Relaxed structures from a DFT study of SiBr4 adsorbed on Si-terminated Mo3Si(110)

They can include metastable forms and reference structures, such as a clean host or a free molecule. Learned potentials proposed many of the starting structures, and made any amorphous part.

A slab (Br4Mo48Si25), relaxed in rev-vdW-DF2 with the first 32 atoms held:
77
Lattice="11.9807 0 0 -3.9936 11.2955 0 0 0 25" pbc="T T F"
Si 5.99 0 6
Si 9.984 1.412 6
Si 1.997 2.824 6
Si 5.99 4.236 6
Si -1.997 5.648 6
Si 1.997 7.06 6
Si 5.99 8.472 6
Si -1.997 9.884 6
Mo 0.499 0.706 6.865
Mo 3.494 0.706 6.865
Mo -0.499 3.53 6.865
Mo 8.486 3.53 6.865
Mo 4.493 6.354 6.865
Mo 7.488 6.354 6.865
Mo 0.499 9.178 6.865
Mo 3.494 9.178 6.865
Mo 7.987 0.706 7.729
Mo 5.99 2.118 7.729
Mo 3.994 3.53 7.729
Mo 1.997 4.942 7.729
Mo 0 6.354 7.729
Mo -1.997 7.766 7.729
Mo 7.987 9.178 7.729
Mo 5.99 10.589 7.729
Mo 1.498 2.118 8.594
Mo 10.483 2.118 8.594
Mo 6.489 4.942 8.594
Mo 9.485 4.942 8.594
Mo 2.496 7.766 8.594
Mo 5.491 7.766 8.594
Mo -1.498 10.589 8.594
Mo 1.498 10.589 8.594
Si 0.01 0.011 9.433
Si 3.984 1.402 9.449
Si 7.993 2.837 9.437
Si -0.005 4.223 9.436
Si 4.001 5.654 9.449
Si 7.978 7.049 9.433
Si 0.011 8.483 9.438
Si 3.983 9.872 9.435
Mo 9.425 0.618 10.315
Mo 6.539 0.794 10.312
Mo 5.417 3.45 10.315
Mo 2.566 3.611 10.322
Mo 1.453 6.264 10.318
Mo -1.438 6.441 10.316
Mo -2.555 9.095 10.319
Mo 6.55 9.261 10.319
Mo 1.996 0.704 11.165
Mo -0.006 2.111 11.152
Mo 9.983 3.529 11.154
Mo 7.992 4.947 11.151
Mo 5.989 6.358 11.163
Mo 3.999 7.771 11.161
Mo 1.998 9.18 11.156
Mo -0.003 10.588 11.167
Mo 7.546 2.184 12.085
Mo 0.435 4.865 12.081
Mo 8.438 7.699 12.1
Mo -0.463 7.829 12.108
Mo 4.455 10.525 12.108
Mo 7.535 10.656 12.1
Mo 4.438 2.046 12.164
Mo 3.558 5.025 12.186
Si 5.97 4.159 12.649
Si 6.054 0.059 12.672
Si 9.941 1.348 12.686
Si 2.018 2.902 12.663
Si -1.957 5.709 12.689
Si 1.932 7.012 12.673
Si 6.035 8.532 12.694
Si -2.043 9.82 12.694
Br 3.585 5.383 15.065
Br 4.173 1.734 15.207
Si 4.674 3.713 16.147
Br 6.86 4.042 16.085
Br 3.961 3.682 18.239

A slab (Br4Mo48Si25), relaxed in rev-vdW-DF2 with the first 32 atoms held:
77
Lattice="11.9807 0 0 -3.9936 11.2955 0 0 0 25" pbc="T T F"
Si 5.99 0 6
Si 9.984 1.412 6
Si 1.997 2.824 6
Si 5.99 4.236 6
Si -1.997 5.648 6
Si 1.997 7.06 6
Si 5.99 8.472 6
Si -1.997 9.884 6
Mo 0.499 0.706 6.865
Mo 3.494 0.706 6.865
Mo -0.499 3.53 6.865
Mo 8.486 3.53 6.865
Mo 4.493 6.354 6.865
Mo 7.488 6.354 6.865
Mo 0.499 9.178 6.865
Mo 3.494 9.178 6.865
Mo 7.987 0.706 7.729
Mo 5.99 2.118 7.729
Mo 3.994 3.53 7.729
Mo 1.997 4.942 7.729
Mo 0 6.354 7.729
Mo -1.997 7.766 7.729
Mo 7.987 9.178 7.729
Mo 5.99 10.589 7.729
Mo 1.498 2.118 8.594
Mo 10.483 2.118 8.594
Mo 6.489 4.942 8.594
Mo 9.485 4.942 8.594
Mo 2.496 7.766 8.594
Mo 5.491 7.766 8.594
Mo -1.498 10.589 8.594
Mo 1.498 10.589 8.594
Si 0.004 0.009 9.45
Si 3.986 1.398 9.435
Si 7.998 2.833 9.437
Si -0.007 4.224 9.433
Si 4.001 5.661 9.433
Si 7.976 7.051 9.436
Si 0.007 8.486 9.438
Si 3.988 9.871 9.45
Mo 9.434 0.61 10.315
Mo 6.556 0.782 10.312
Mo 5.428 3.444 10.315
Mo 2.555 3.614 10.319
Mo 1.439 6.271 10.319
Mo -1.435 6.439 10.316
Mo -2.566 9.106 10.318
Mo 6.543 9.271 10.322
Mo 2 0.713 11.161
Mo 0.005 2.119 11.163
Mo 9.987 3.536 11.151
Mo 7.987 4.941 11.154
Mo 5.986 6.346 11.152
Mo 3.991 7.765 11.165
Mo 1.996 9.174 11.167
Mo 0.002 10.592 11.156
Mo 4.444 2.061 12.107
Mo 7.531 2.195 12.085
Mo 0.452 4.874 12.1
Mo 3.541 5.009 12.1
Mo 8.435 7.679 12.081
Mo -0.452 7.821 12.108
Mo 4.442 10.514 12.164
Mo 7.544 10.677 12.185
Si 9.918 1.367 12.648
Si 6.025 0.08 12.672
Si 2.039 2.886 12.694
Si 5.944 4.174 12.686
Si -1.952 5.706 12.688
Si 1.952 6.995 12.694
Si 6.056 8.518 12.663
Si -2.022 9.807 12.674
Br 7.868 10.825 15.068
Br 4.234 10.157 15.202
Si 9.921 -0.001 16.145
Br 9.5 2.168 16.078
Br 6.132 10.615 18.239

A slab (Br4Mo48Si25), relaxed in rev-vdW-DF2 with the first 32 atoms held:
77
Lattice="11.9807 0 0 -3.9936 11.2955 0 0 0 25" pbc="T T F"
Si 5.99 0 6
Si 9.984 1.412 6
Si 1.997 2.824 6
Si 5.99 4.236 6
Si -1.997 5.648 6
Si 1.997 7.06 6
Si 5.99 8.472 6
Si -1.997 9.884 6
Mo 0.499 0.706 6.865
Mo 3.494 0.706 6.865
Mo -0.499 3.53 6.865
Mo 8.486 3.53 6.865
Mo 4.493 6.354 6.865
Mo 7.488 6.354 6.865
Mo 0.499 9.178 6.865
Mo 3.494 9.178 6.865
Mo 7.987 0.706 7.729
Mo 5.99 2.118 7.729
Mo 3.994 3.53 7.729
Mo 1.997 4.942 7.729
Mo 0 6.354 7.729
Mo -1.997 7.766 7.729
Mo 7.987 9.178 7.729
Mo 5.99 10.589 7.729
Mo 1.498 2.118 8.594
Mo 10.483 2.118 8.594
Mo 6.489 4.942 8.594
Mo 9.485 4.942 8.594
Mo 2.496 7.766 8.594
Mo 5.491 7.766 8.594
Mo -1.498 10.589 8.594
Mo 1.498 10.589 8.594
Si 0.006 0.012 9.438
Si 3.986 1.395 9.438
Si 7.991 2.829 9.446
Si -0.01 4.222 9.435
Si 4.003 5.657 9.438
Si 7.977 7.046 9.435
Si 0.01 8.486 9.436
Si 3.98 9.871 9.438
Mo 9.415 0.63 10.315
Mo 6.553 0.796 10.332
Mo 5.443 3.438 10.315
Mo 2.556 3.614 10.318
Mo 1.437 6.267 10.316
Mo -1.438 6.438 10.312
Mo -2.557 9.092 10.316
Mo 6.549 9.262 10.318
Mo 1.991 0.701 11.16
Mo -0.001 2.117 11.157
Mo 9.979 3.528 11.16
Mo 7.986 4.937 11.16
Mo 5.99 6.352 11.157
Mo 3.991 7.758 11.16
Mo 1.994 9.172 11.16
Mo -0.004 10.585 11.16
Mo 4.435 2.042 12.084
Mo 0.451 4.878 12.104
Mo 3.532 5.004 12.11
Mo 8.442 7.698 12.104
Mo -0.454 7.829 12.099
Mo 4.441 10.51 12.084
Mo 7.534 10.646 12.11
Mo 7.545 2.199 12.203
Si 6.032 0.058 12.687
Si 9.955 1.334 12.671
Si 2.036 2.884 12.688
Si 5.926 4.183 12.672
Si -1.953 5.709 12.672
Si 1.949 6.993 12.689
Si 6.034 8.528 12.688
Si -2.044 9.816 12.689
Br 7.493 2.123 15.165
Br -1.209 3.605 15.766
Br 7.803 5.707 15.768
Si 8.627 3.724 16.297
Br 8.348 3.327 18.454

A slab (Br4Mo48Si25), relaxed in rev-vdW-DF2 with the first 32 atoms held:
77
Lattice="11.9807 0 0 -3.9936 11.2955 0 0 0 25" pbc="T T F"
Si 5.99 0 6
Si 9.984 1.412 6
Si 1.997 2.824 6
Si 5.99 4.236 6
Si -1.997 5.648 6
Si 1.997 7.06 6
Si 5.99 8.472 6
Si -1.997 9.884 6
Mo 0.499 0.706 6.865
Mo 3.494 0.706 6.865
Mo -0.499 3.53 6.865
Mo 8.486 3.53 6.865
Mo 4.493 6.354 6.865
Mo 7.488 6.354 6.865
Mo 0.499 9.178 6.865
Mo 3.494 9.178 6.865
Mo 7.987 0.706 7.729
Mo 5.99 2.118 7.729
Mo 3.994 3.53 7.729
Mo 1.997 4.942 7.729
Mo 0 6.354 7.729
Mo -1.997 7.766 7.729
Mo 7.987 9.178 7.729
Mo 5.99 10.589 7.729
Mo 1.498 2.118 8.594
Mo 10.483 2.118 8.594
Mo 6.489 4.942 8.594
Mo 9.485 4.942 8.594
Mo 2.496 7.766 8.594
Mo 5.491 7.766 8.594
Mo -1.498 10.589 8.594
Mo 1.498 10.589 8.594
Si 0.003 0.005 9.446
Si 3.984 1.398 9.435
Si 7.997 2.833 9.438
Si -0.01 4.222 9.435
Si 4.003 5.662 9.435
Si 7.974 7.047 9.438
Si 0.006 8.484 9.438
Si 3.986 9.867 9.438
Mo 9.437 0.615 10.315
Mo 6.549 0.79 10.318
Mo 5.431 3.443 10.316
Mo 2.556 3.615 10.312
Mo 1.436 6.268 10.316
Mo -1.438 6.438 10.318
Mo -2.566 9.102 10.315
Mo 6.553 9.268 10.332
Mo 1.992 0.704 11.161
Mo -0.001 2.113 11.16
Mo 9.984 3.528 11.157
Mo 7.985 4.934 11.16
Mo 5.987 6.349 11.16
Mo 3.99 7.761 11.16
Mo 1.991 9.173 11.16
Mo -0.001 10.589 11.157
Mo 4.444 2.054 12.104
Mo 7.526 2.18 12.11
Mo 0.455 4.875 12.104
Mo 3.539 5.005 12.099
Mo 8.434 7.686 12.084
Mo -0.453 7.822 12.11
Mo 4.435 10.514 12.084
Mo 7.545 10.671 12.203
Si 6.029 0.06 12.688
Si 9.92 1.359 12.671
Si 2.04 2.885 12.672
Si 5.942 4.169 12.689
Si -1.953 5.704 12.688
Si 1.95 6.992 12.689
Si 6.031 8.53 12.687
Si -2.026 9.805 12.672
Br 7.491 10.594 15.164
Br 2.77 0.803 15.776
Br -0.213 2.886 15.762
Si 0.623 0.909 16.298
Br 0.336 0.514 18.454
